Relaxed crystal structures

VCoSi (Pnma), relaxed in r2SCAN:
{"group": "Pnma", "cell": {"a": 5.928, "b": 3.516, "c": 6.768}, "sites": [["V", "4c", 0.0241, 0.25, 0.1774], ["Co", "4c", 0.1421, 0.25, 0.5617], ["Si", "4c", 0.2683, 0.25, 0.8762]]}

CoBeP (Pnma), relaxed in r2SCAN:
{"group": "Pnma", "cell": {"a": 4.978, "b": 3.542, "c": 7.287}, "sites": [["Co", "4c", -0.0107, 0.25, 0.1339], ["Be", "4c", 0.1884, 0.25, 0.5971], ["P", "4c", 0.2715, 0.25, 0.8921]]}

CoBeP (Pnma), relaxed in r2SCAN:
{"group": "Pnma", "cell": {"a": 5.514, "b": 3.633, "c": 6.329}, "sites": [["Be", "4c", 0.0816, 0.25, 0.1119], ["Co", "4c", 0.1722, 0.25, 0.4993], ["P", "4c", 0.3132, 0.25, 0.8213]]}

CoBeSi (Pnma), relaxed in r2SCAN:
{"group": "Pnma", "cell": {"a": 5.53, "b": 3.567, "c": 6.671}, "sites": [["Be", "4c", 0.0576, 0.25, 0.1078], ["Co", "4c", 0.1674, 0.25, 0.5068], ["Si", "4c", 0.3004, 0.25, 0.8194]]}

CoBeSi (Cmcm), relaxed in r2SCAN:
{"group": "Cmcm", "cell": {"a": 3.974, "b": 7.269, "c": 4.071}, "sites": [["Co", "4c", 0, 0.2469, 0.25], ["Be", "4c", 0, 0.5818, 0.25], ["Si", "4c", 0, 0.9066, 0.25]]}
